Relaxed crystal structures

La2VMoO6 (P21/c), relaxed in r2SCAN+U+rVV10:
{"group": "P2_1/n", "cell": {"a": 5.613, "b": 5.723, "c": 7.916, "beta": 90.47}, "sites": [["La", "4e", 0.9901, 0.0445, 0.2512], ["V", "2b", 0.5, 0, 0], ["Mo", "2c", 0, 0.5, 0], ["O", "4e", 0.0872, 0.4746, 0.2586], ["O", "4e", 0.7019, 0.2913, 0.0508], ["O", "4e", 0.7137, 0.3004, 0.4564]]}

VMoO3 (R3c), relaxed in r2SCAN+U+rVV10:
{"group": "R3c", "cell": {"a": 5.145, "c": 14.352}, "sites": [["V", "6a", 0, 0, 0.348], ["Mo", "6a", 0, 0, 0.1544], ["O", "18b", 0.3202, 0.0192, 0.2519]]}

VMo3O6 (R3), relaxed in r2SCAN+U+rVV10:
{"group": "R3", "cell": {"a": 5.22, "c": 14.577}, "sites": [["V", "3a", 0, 0, 0.347], ["Mo", "3a", 0, 0, 0.1517], ["Mo", "3a", 0, 0, 0.6522], ["Mo", "3a", 0, 0, 0.8444], ["O", "9b", 0.3048, 0.0089, 0.2518], ["O", "9b", 0.9844, 0.6755, 0.7471]]}

VMo3O6 (R3), relaxed in r2SCAN:
{"group": "R3", "cell": {"a": 4.855, "c": 15.603}, "sites": [["V", "3a", 0, 0, 0.346], ["Mo", "3a", 0, 0, 0.17], ["Mo", "3a", 0, 0, 0.671], ["Mo", "3a", 0, 0, 0.8446], ["O", "9b", 0.3232, -0.0008, 0.2591], ["O", "9b", 0.9924, 0.6573, 0.7565]]}

Fe3VO6 (Cm), relaxed in r2SCAN+U+rVV10:
{"group": "Cm", "cell": {"a": 12.478, "b": 3.066, "c": 5.92, "beta": 104.24}, "sites": [["Fe", "2a", 0.0905, 0, 0.7946], ["Fe", "2a", 0.9066, 0, 0.2076], ["Fe", "2a", 0.3403, 0, 0.6858], ["V", "2a", 0.6573, 0, 0.3175], ["O", "2a", 0.1641, 0, 0.1097], ["O", "2a", 0.8349, 0, 0.8946], ["O", "2a", 0.1713, 0, 0.5616], ["O", "2a", 0.8246, 0, 0.4374], ["O", "2a", 0.4986, 0, 0.2585], ["O", "2a", 0.4998, 0, 0.744]]}

GaVMo2O6 (R3), relaxed in r2SCAN+U+rVV10:
{"group": "R3", "cell": {"a": 5.105, "c": 14.463}, "sites": [["V", "3a", 0, 0, 0.35], ["Mo", "3a", 0, 0, 0.154], ["Ga", "3a", 0, 0, 0.6486], ["Mo", "3a", 0, 0, 0.8469], ["O", "9b", 0.3016, 0.9856, 0.256], ["O", "9b", 0.7001, 0.0086, 0.7461]]}

CrVMo2O6 (R3), relaxed in r2SCAN+U+rVV10:
{"group": "R3", "cell": {"a": 5.106, "c": 14.435}, "sites": [["V", "3a", 0, 0, 0.35], ["Mo", "3a", 0, 0, 0.1561], ["Cr", "3a", 0, 0, 0.6575], ["Mo", "3a", 0, 0, 0.8495], ["O", "9b", 0.3018, 0.9855, 0.2572], ["O", "9b", 0.698, 0.0093, 0.7482]]}

TiVMo2O6 (R3), relaxed in r2SCAN+U+rVV10:
{"group": "R3", "cell": {"a": 5.124, "c": 14.637}, "sites": [["V", "3a", 0, 0, 0.35], ["Mo", "3a", 0, 0, 0.1612], ["Ti", "3a", 0, 0, 0.6558], ["Mo", "3a", 0, 0, 0.8483], ["O", "9b", 0.3122, 0.9799, 0.2577], ["O", "9b", 0.6934, -0.0059, 0.7506]]}

TiVMo2O6 (R3), relaxed in r2SCAN+U+rVV10:
{"group": "R3", "cell": {"a": 5.206, "c": 14.296}, "sites": [["Mo", "3a", 0, 0, 0.349], ["V", "3a", 0, 0, 0.1541], ["Ti", "3a", 0, 0, 0.6492], ["Mo", "3a", 0, 0, 0.8472], ["O", "9b", 0.3052, 0.974, 0.253], ["O", "9b", 0.6956, 0.9852, 0.7468]]}

TiVMo2O6 (R3), relaxed in r2SCAN:
{"group": "R3", "cell": {"a": 5.055, "c": 14.657}, "sites": [["Mo", "3a", 0, 0, 0.346], ["V", "3a", 0, 0, 0.165], ["Ti", "3a", 0, 0, 0.6599], ["Mo", "3a", 0, 0, 0.8448], ["O", "9b", 0.3206, 0.9859, 0.2558], ["O", "9b", 0.6804, 0.9928, 0.7526]]}

TiVMo2O6 (R3), relaxed in r2SCAN+U+rVV10:
{"group": "R3", "cell": {"a": 5.138, "c": 29.074}, "sites": [["Mo", "3a", 0, 0, 0.08], ["V", "3a", 0, 0, 0.1742], ["Mo", "3a", 0, 0, 0.324], ["Mo", "3a", 0, 0, 0.4231], ["Ti", "3a", 0, 0, 0.5709], ["Mo", "3a", 0, 0, 0.6692], ["Ti", "3a", 0, 0, 0.8279], ["V", "3a", 0, 0, 0.9199], ["O", "9b", 0.6886, 0.0189, 0.1279], ["O", "9b", 0.3149, 0.0055, 0.3743], ["O", "9b", 0.6972, 1.0006, 0.6194], ["O", "9b", 0.3231, 0.0207, 0.8736]]}
